Relaxed crystal structures

HfSn2O4 (P21/c), relaxed in r2SCAN:
{"group": "P2_1/c", "cell": {"a": 8.402, "b": 4.913, "c": 5.825, "beta": 94.49}, "sites": [["Hf", "2a", 0, 0, 0], ["Sn", "4e", 0.3174, 0.502, 0.2143], ["O", "4e", 0.0934, 0.3047, 0.2227], ["O", "4e", 0.2253, 0.8145, 0.0064]]}

MgSb2O4 (P21/c), relaxed in r2SCAN:
{"group": "P2_1/c", "cell": {"a": 8.353, "b": 4.885, "c": 5.709, "beta": 94.83}, "sites": [["Mg", "2a", 0, 0, 0], ["Sb", "4e", 0.2941, 0.4986, 0.2056], ["O", "4e", 0.097, 0.3127, 0.2168], ["O", "4e", 0.2337, 0.8132, -0.0022]]}

Pb2HfO4 (P21/c), relaxed in r2SCAN:
{"group": "P2_1/c", "cell": {"a": 8.534, "b": 5.169, "c": 5.832, "beta": 96.95}, "sites": [["Hf", "2a", 0, 0, 0], ["Pb", "4e", 0.3099, 0.493, 0.2034], ["O", "4e", 0.0768, 0.3053, 0.2211], ["O", "4e", 0.2313, 0.8544, 0.0316]]}

SrBi2O4 (C2/m), relaxed in PBEsol:
{"group": "C2/m", "cell": {"a": 19.276, "b": 4.322, "c": 6.127, "beta": 95.12}, "sites": [["Sr", "4i", 0.2629, 0, 0.7427], ["Bi", "4i", 0.4021, 0, 0.1778], ["Bi", "4i", 0.9226, 0, 0.7224], ["O", "4i", 0.2969, 0, 0.1427], ["O", "4i", 0.8218, 0, 0.5867], ["O", "4i", 0.4079, 0, 0.8253], ["O", "4i", 0.9117, 0, 0.0695]]}

Ga2SnO4 (Ama2), relaxed in PBEsol:
{"group": "Ama2", "cell": {"a": 8.443, "b": 9.491, "c": 5.171}, "sites": [["Sn", "4b", 0.25, 0.0418, 0], ["Ga", "8c", 0.0513, 0.171, 0.4697], ["O", "4a", 0, 0, 0.3277], ["O", "4b", 0.25, 0.188, 0.3111], ["O", "8c", 0.0687, 0.1861, 0.8232]]}

Ac2MgO4 (Cmce), relaxed in PBEsol:
{"group": "Cmce", "cell": {"a": 5.563, "b": 12.993, "c": 5.601}, "sites": [["Mg", "4a", 0, 0, 0], ["Ac", "8f", 0, 0.3635, 0.0067], ["O", "8e", 0.25, 0.0063, 0.25], ["O", "8f", 0, 0.174, 0.9699]]}
